Relaxed structures: Zr4RuAu

In Zr4RuAu, every Zr atom was replaced by Ti or Ta. Each began in the structure of Zr4RuAu, and the atoms and the lattice relaxed within its symmetry.

Zr4RuAu (P4/mmm), relaxed in rMS-RPBEl (VASP):
{"group": "P4/mmm", "cell": {"a": 3.276, "c": 11.219}, "sites": [["Au", "1d", 0.5, 0.5, 0.5], ["Ru", "1a", 0, 0, 0], ["Zr", "2g", 0, 0, 0.3331], ["Zr", "2h", 0.5, 0.5, 0.1451]]}

Ti4RuAu (P4/mmm), relaxed in PBEsol (GPAW):
{"group": "P4/mmm", "cell": {"a": 3.018, "c": 10.346}, "sites": [["Au", "1d", 0.5, 0.5, 0.5], ["Ru", "1a", 0, 0, 0], ["Ti", "2g", 0, 0, 0.3206], ["Ti", "2h", 0.5, 0.5, 0.1479]]}

Ti4RuAu (P4/mmm), relaxed in rMS-RPBEl (VASP):
{"group": "P4/mmm", "cell": {"a": 3.042, "c": 10.498}, "sites": [["Au", "1d", 0.5, 0.5, 0.5], ["Ru", "1a", 0, 0, 0], ["Ti", "2g", 0, 0, 0.3217], ["Ti", "2h", 0.5, 0.5, 0.1472]]}

Ta4RuAu (P4/mmm), relaxed in PBEsol (GPAW):
{"group": "P4/mmm", "cell": {"a": 2.906, "c": 12.056}, "sites": [["Au", "1d", 0.5, 0.5, 0.5], ["Ru", "1a", 0, 0, 0], ["Ta", "2g", 0, 0, 0.3268], ["Ta", "2h", 0.5, 0.5, 0.1456]]}

Ta4RuAu (P4/mmm), relaxed in rMS-RPBEl (VASP):
{"group": "P4/mmm", "cell": {"a": 2.927, "c": 11.979}, "sites": [["Au", "1d", 0.5, 0.5, 0.5], ["Ru", "1a", 0, 0, 0], ["Ta", "2g", 0, 0, 0.3279], ["Ta", "2h", 0.5, 0.5, 0.1456]]}

Ti4RuAu (P4/mmm), held on the lattice of Zr4RuAu, relaxed in r2SCAN (VASP):
{"group": "P4/mmm", "cell": {"a": 3.276, "c": 11.244}, "sites": [["Au", "1d", 0.5, 0.5, 0.5], ["Ru", "1a", 0, 0, 0], ["Ti", "2g", 0, 0, 0.3155], ["Ti", "2h", 0.5, 0.5, 0.1392]]}

Ti4RuAu (P4/mmm), held on the lattice of Zr4RuAu, relaxed in PBEsol (GPAW):
{"group": "P4/mmm", "cell": {"a": 3.246, "c": 11.068}, "sites": [["Au", "1d", 0.5, 0.5, 0.5], ["Ru", "1a", 0, 0, 0], ["Ti", "2g", 0, 0, 0.317], ["Ti", "2h", 0.5, 0.5, 0.1404]]}

Ti4RuAu (P4/mmm), held on the lattice of Zr4RuAu, relaxed in rMS-RPBEl (VASP):
{"group": "P4/mmm", "cell": {"a": 3.276, "c": 11.219}, "sites": [["Au", "1d", 0.5, 0.5, 0.5], ["Ru", "1a", 0, 0, 0], ["Ti", "2g", 0, 0, 0.3189], ["Ti", "2h", 0.5, 0.5, 0.1403]]}
